Relaxed point defects in Y3Mg3N (Fd-3m)

Each is one defect in a periodic cell, named by the atoms that it adds and removes. Nearby atoms may have rearranged, and its site needn't be the most stable one. Unless it was free, the lattice is the bulk crystal's, which may come from another functional.

One interstitial H atom (HMg24N8Y24), relaxed in r2SCAN with the lattice free:
57
Lattice="-6.7962 0 6.7962 6.7962 0 6.7962 0 13.589 0" pbc="T T T"
Mg 0.6 2.77 0.618
Y 1.687 6.03 1.704
Y -0.769 8.478 1.7
Y 1.687 10.936 1.704
Y -1.711 11.877 2.628
Mg 0.6 0.597 2.792
Mg 2.773 2.77 2.791
Mg -0.012 3.386 3.404
N 3.385 6.788 3.402
N -0.033 10.205 3.424
N -3.389 13.55 3.424
Mg 3.389 13.575 3.406
Mg -2.797 3.996 4.017
Mg -0.626 6.17 4.017
Mg 3.998 10.794 4.016
Y 1.691 8.478 4.16
Y -1.711 0.761 5.102
Y 5.085 2.635 5.102
Y 2.632 5.083 5.102
Y 5.085 7.531 5.102
Y -1.711 9.405 5.102
Y -4.186 11.877 5.102
H -1.711 11.877 5.102
Y 0.764 11.877 5.102
Y 1.691 1.688 6.045
Y -5.114 8.478 6.045
Mg -0.626 3.996 6.188
Mg -2.797 6.17 6.188
Mg 6.172 10.794 6.189
Mg 3.998 12.961 6.189
Mg -3.41 3.386 6.801
N 3.385 3.377 6.803
Mg -0.012 6.78 6.801
N 6.785 6.788 6.803
N -3.389 10.205 6.781
Mg 3.389 10.18 6.799
N -0.033 13.55 6.781
Mg 6.781 13.575 6.799
Mg -4.022 0.597 7.413
Mg 2.773 7.396 7.414
Mg 0.6 9.568 7.413
Y 5.085 5.083 7.555
Y -1.711 11.877 7.577
Y -0.769 1.688 8.505
Y 4.143 1.688 8.496
Y 1.687 4.136 8.501
Y -2.654 8.478 8.505
Y 1.687 12.819 8.501
Y -1.711 5.083 9.446
Mg 0.6 7.396 9.587
Mg 2.774 9.568 9.588
N -0.011 3.377 10.198
Mg 3.386 6.78 10.2
Mg -0.015 10.18 10.202
Mg -0.624 12.961 10.812
Y 1.682 1.688 10.956
Y 0.742 5.083 11.899

One Mg vacancy (Mg23N8Y24), relaxed in r2SCAN:
55
Lattice="6.801 0 6.801 0 -6.801 -6.801 27.2041 0 0" pbc="T T T"
Mg 2.671 -6.251 -6.23
Y 6.055 -5.109 -5.095
Y 24.537 -5.075 -5.066
Mg 27.779 -6.226 -4.103
Mg 14.214 -6.189 -4.011
Mg 16.383 -4.02 -4.006
N 23.805 -6.796 -3.387
Mg 0 -3.401 -3.401
Mg 13.602 -3.401 -3.401
N 20.408 -3.399 -3.387
Y 8.52 -5.082 -2.683
Mg 24.445 -2.759 -2.746
Y 22.108 -5.096 -2.632
Y 11.886 -6.061 -1.698
Y 25.512 -6.055 -1.706
Y 18.705 -4.154 -1.693
Y 5.075 -4.134 -1.735
Y 7.541 -1.716 -1.698
Y 16.249 -1.698 -1.693
Y 15.303 -5.1 -0.751
Y 28.916 -5.089 -0.738
Mg 12.97 -2.798 -0.615
Mg 26.654 -2.671 -0.571
Mg 10.804 -0.632 -0.615
N 27.227 -6.778 -0.017
N 3.401 -3.401 0
Mg 10.166 -3.436 -0.015
N 17.003 -3.401 0
Mg 23.839 -3.365 0.015
N 6.778 -0.023 0.017
Mg 13.602 0 0
Mg 23.201 -6.169 0.615
Mg 7.351 -4.13 0.571
Mg 21.035 -4.003 0.615
Y 5.089 -1.712 0.738
Y 18.702 -1.701 0.751
Y 17.757 -5.103 1.693
Y 26.464 -5.085 1.698
Y 28.93 -2.667 1.735
Y 15.3 -2.647 1.693
Y 8.493 -0.747 1.706
Y 22.119 -0.74 1.698
Y 11.897 -1.705 2.632
Mg 9.56 -4.042 2.746
Y 25.485 -1.719 2.683
N 13.597 -3.402 3.387
Mg 3.401 0 3.401
N 10.2 -0.005 3.387
Mg 17.003 0 3.401
Mg 17.622 -2.781 4.006
Mg 19.791 -0.612 4.011
Mg 6.226 -0.575 4.103
Y 9.468 -1.726 5.066
Y 27.951 -1.692 5.095
Mg 31.334 -0.55 6.23
